Relaxed point defects in WB3 (R-3m)

Each is one defect in a periodic cell, named by the atoms that it adds and removes. Nearby atoms may have rearranged, and its site needn't be the most stable one. Unless it was free, the lattice is the bulk crystal's, which may come from another functional.

Ba in place of one W atom (B72BaW23), relaxed in r2SCAN:
96
Lattice="0 0 -9.3782 5.1966 9.0009 0 5.1966 -9.0009 0" pbc="T T T"
B 3.483 -6.026 -9.368
B 4.319 -4.494 -9.363
B 6.054 -1.489 -9.363
B 6.962 0.001 -9.368
B 4.363 1.547 -9.358
B 6.097 1.5 -9.371
B 6.949 2.975 -9.371
B 6.041 4.453 -9.358
Ba 0.824 -0.473 -8.03
W 7.78 -4.489 -7.79
W 5.166 -2.979 -7.806
W 5.184 0.027 -7.797
W 7.798 1.501 -7.805
W 2.682 1.629 -7.785
W 7.768 4.503 -7.797
W 5.13 5.869 -7.785
B 4.367 -7.528 -6.257
B 3.485 -6.008 -6.267
B 4.308 -4.499 -6.25
B 6.948 -0.01 -6.267
B 8.706 -0.014 -6.257
B 6.927 -5.974 -6.215
B 6.051 -4.494 -6.246
B 3.428 -2.993 -6.227
B 6.92 -2.989 -6.246
B 8.64 -3.007 -6.215
B 4.309 -1.468 -6.227
B 6.053 -1.477 -6.25
B 3.425 0.02 -6.211
B 0.887 1.514 -6.157
B 4.346 1.508 -6.204
B 6.057 1.505 -6.237
B 3.472 3.028 -6.201
B 6.925 3.008 -6.237
B 4.313 4.485 -6.201
B 6.067 4.488 -6.204
B 6.894 6.029 -6.21
B 4.331 7.48 -6.157
B 1.694 0.059 -5.842
B 5.995 7.509 -5.842
W 5.19 -5.96 -4.67
W 5.188 -2.992 -4.692
W 7.759 -1.51 -4.67
W 7.797 1.502 -4.706
W 5.204 2.999 -4.655
W 2.647 -1.525 -4.607
W 2.632 1.575 -4.617
W 5.151 5.938 -4.617
B 8.649 0.011 -3.154
B 9.514 1.509 -3.154
B 6.054 -7.474 -3.145
B 6.931 -5.965 -3.106
B 4.317 -4.481 -3.133
B 6.055 -4.473 -3.126
B 3.473 -3.018 -3.107
B 6.904 -3.003 -3.126
B 8.634 -3.015 -3.106
B 4.353 -1.494 -3.107
B 6.042 -1.494 -3.133
B 9.502 -1.502 -3.145
B 1.73 0.033 -3.117
B 3.501 0.017 -3.133
B 6.911 0.014 -3.141
B 4.339 1.505 -3.084
B 6.078 1.497 -3.112
B 3.456 3.007 -3.067
B 6.942 2.994 -3.112
B 8.642 3.013 -3.141
B 4.323 4.508 -3.067
B 6.066 4.495 -3.084
B 6.935 5.965 -3.133
B 6.036 7.491 -3.117
W 10.353 0.027 -1.654
W 5.164 -5.954 -1.587
W 2.613 -4.518 -1.559
W 7.761 -4.478 -1.555
W 2.598 -1.497 -1.583
W 7.741 -1.491 -1.587
W 5.222 0 -1.559
W 5.213 2.994 -1.548
B 2.011 0.503 -0.678
B 5.769 7.012 -0.679
B 6.072 -7.404 -0.12
B 9.45 -1.552 -0.121
B 4.371 -7.515 -0.009
B 6.926 -5.955 -0.009
B 6.029 -4.474 -0.001
B 3.442 -2.976 -0.007
B 6.891 -2.98 -0.001
B 8.623 -3.016 -0.009
B 4.301 -1.488 -0.007
B 3.467 0.043 -0.018
B 8.696 -0.023 -0.009
B 3.467 3.012 -0.001
B 4.324 4.496 -0.001
B 6.895 5.981 -0.018

Ba in place of one B atom (B71BaW24), relaxed in r2SCAN:
96
Lattice="0 0 -9.3782 5.1966 9.0009 0 5.1966 -9.0009 0" pbc="T T T"
B 6.035 -4.442 -9.36
B 1.732 -2.975 -9.361
B 3.471 -3.009 -9.359
B 6.932 -2.983 -9.351
B 8.657 -2.997 -9.363
B 4.343 -1.539 -9.35
B 6.083 -1.512 -9.351
B 9.51 -1.517 -9.366
B 6.942 -0.017 -9.358
B 8.647 -0.024 -9.356
B 6.105 1.494 -9.357
B 6.919 2.993 -9.362
B 8.644 2.991 -9.363
B 4.346 4.52 -9.367
B 6.057 4.503 -9.374
B 4.324 -4.506 -9.348
B 6.882 -5.897 -9.167
B 4.416 1.501 -9.202
B 3.528 3.035 -9.207
B 3.54 -0.105 -9.093
B 5.858 -7.218 -8.898
W 7.811 -4.451 -7.757
W 5.215 -3.002 -7.787
W 10.372 0.008 -7.819
W 7.793 1.486 -7.795
W 7.784 4.491 -7.814
W 5.208 6.014 -7.818
W 5.265 -0.027 -7.747
W 2.65 1.521 -7.685
B 6.048 -7.5 -6.257
B 4.322 -4.518 -6.263
B 3.458 -3.015 -6.266
B 0.876 -1.509 -6.269
B 1.735 -0.032 -6.292
B 8.661 2.999 -6.258
B 6.066 4.479 -6.256
B 6.935 5.979 -6.264
B 4.335 -7.51 -6.236
B 6.923 -5.98 -6.207
B 6.069 -4.508 -6.233
B 6.946 -3.003 -6.217
B 8.661 -2.995 -6.225
B 4.342 -1.514 -6.231
B 6.082 -1.509 -6.213
B 3.486 -0.033 -6.231
B 6.946 -0.029 -6.213
B 8.681 -0.018 -6.237
B 4.369 1.484 -6.213
B 6.071 1.482 -6.221
B 3.48 3.009 -6.219
B 6.923 3 -6.248
B 4.332 4.493 -6.239
B 4.341 7.501 -6.237
W 5.161 -5.995 -4.705
W 5.194 -3.027 -4.694
W 2.592 -1.559 -4.72
W 7.801 -1.518 -4.67
W 2.589 1.478 -4.724
W 7.788 1.495 -4.691
W 5.209 2.993 -4.681
W 5.196 5.969 -4.694
B 5.957 -7.557 -3.295
B 1.639 -0.099 -3.32
B 6.894 -5.984 -3.206
B 3.495 -0.082 -3.245
B 4.348 1.447 -3.183
B 3.444 3.001 -3.173
B 4.307 -4.511 -3.136
B 6.042 -4.495 -3.12
B 3.464 -3.04 -3.14
B 6.92 -3.028 -3.12
B 4.356 -1.554 -3.13
B 6.057 -1.525 -3.126
B 6.916 -0.017 -3.123
B 8.645 -0.015 -3.139
B 6.073 1.473 -3.108
B 9.468 1.484 -3.127
B 6.923 2.982 -3.111
B 8.631 2.99 -3.125
B 4.321 4.491 -3.107
B 6.058 4.478 -3.118
B 6.916 5.948 -3.141
B 3.454 5.967 -3.122
B 6.032 7.421 -3.129
B 4.323 7.463 -3.137
W 2.622 -1.617 -1.585
W 10.287 -0.092 -1.603
W 5.229 -0.045 -1.555
W 7.795 4.49 -1.563
W 5.129 -5.968 -1.542
W 7.775 -4.499 -1.544
W 7.789 -1.515 -1.544
W 5.197 2.984 -1.528
Ba 2.389 1.27 -1.344
B 6.04 7.486 -0.085
B 9.474 1.483 -0.033

One B vacancy (B71W24), relaxed in r2SCAN:
95
Lattice="0 0 -9.3782 5.1966 9.0009 0 5.1966 -9.0009 0" pbc="T T T"
B 4.339 -4.507 -9.371
B 6.054 -4.513 -9.371
B 1.74 -2.961 -9.373
B 4.3 -1.488 -9.362
B 9.499 -1.496 -9.371
B 6.064 1.507 -9.373
B 3.483 2.994 -9.37
B 6.916 2.998 -9.376
B 8.655 2.997 -9.374
B 6.035 -7.478 -9.304
W 5.198 -3 -7.806
W 5.196 0.006 -7.823
W 10.374 0.025 -7.833
W 2.626 1.514 -7.8
W 7.79 1.503 -7.815
W 2.6 4.499 -7.825
W 7.789 4.507 -7.829
W 5.21 6.023 -7.824
B 4.348 -7.496 -6.252
B 6.058 -7.493 -6.269
B 3.472 -5.994 -6.254
B 6.92 -5.995 -6.253
B 4.325 -4.505 -6.25
B 1.738 -2.996 -6.252
B 6.941 -2.998 -6.255
B 8.658 -2.998 -6.255
B 0.875 -1.485 -6.264
B 6.069 -1.492 -6.254
B 9.53 -1.492 -6.259
B 1.734 -0.008 -6.293
B 3.47 -0.007 -6.255
B 6.931 -0.008 -6.255
B 8.673 -0.006 -6.263
B 4.349 1.496 -6.253
B 3.473 2.999 -6.264
B 6.925 3.009 -6.252
B 4.327 4.493 -6.26
B 6.067 4.498 -6.256
B 6.072 -4.507 -6.248
B 3.456 -2.996 -6.248
B 4.329 -1.491 -6.248
B 6.058 1.5 -6.249
W 5.194 -5.998 -4.674
W 5.203 -3.003 -4.698
W 2.596 -1.494 -4.675
W 7.803 -1.497 -4.682
W 2.596 1.494 -4.703
W 7.803 1.497 -4.696
W 5.203 3.003 -4.681
W 5.194 5.998 -4.705
B 4.327 -4.493 -3.118
B 6.067 -4.498 -3.122
B 3.473 -2.999 -3.114
B 6.925 -3.009 -3.126
B 4.349 -1.496 -3.126
B 6.058 -1.5 -3.13
B 1.734 0.008 -3.085
B 3.47 0.007 -3.123
B 6.931 0.008 -3.123
B 8.673 0.006 -3.116
B 0.875 1.485 -3.114
B 4.329 1.491 -3.13
B 6.069 1.492 -3.124
B 9.53 1.492 -3.119
B 1.738 2.996 -3.126
B 3.456 2.996 -3.13
B 6.941 2.998 -3.124
B 8.658 2.998 -3.124
B 4.325 4.505 -3.128
B 6.072 4.507 -3.13
B 3.472 5.994 -3.124
B 6.92 5.995 -3.125
B 4.348 7.496 -3.126
B 6.058 7.493 -3.11
W 5.21 -6.023 -1.554
W 2.6 -4.499 -1.553
W 2.626 -1.514 -1.578
W 7.79 -1.503 -1.564
W 5.196 -0.006 -1.555
W 5.198 3 -1.572
W 7.789 -4.507 -1.549
W 10.374 -0.025 -1.545
B 6.035 7.478 -0.074
B 3.483 -2.994 -0.008
B 6.916 -2.998 -0.003
B 8.655 -2.997 -0.004
B 6.064 -1.507 -0.005
B 3.431 0 0
B 6.927 0 0
B 8.645 0 0
B 4.3 1.488 -0.017
B 9.499 1.496 -0.008
B 1.74 2.961 -0.005
B 4.339 4.507 -0.007
B 6.054 4.513 -0.008
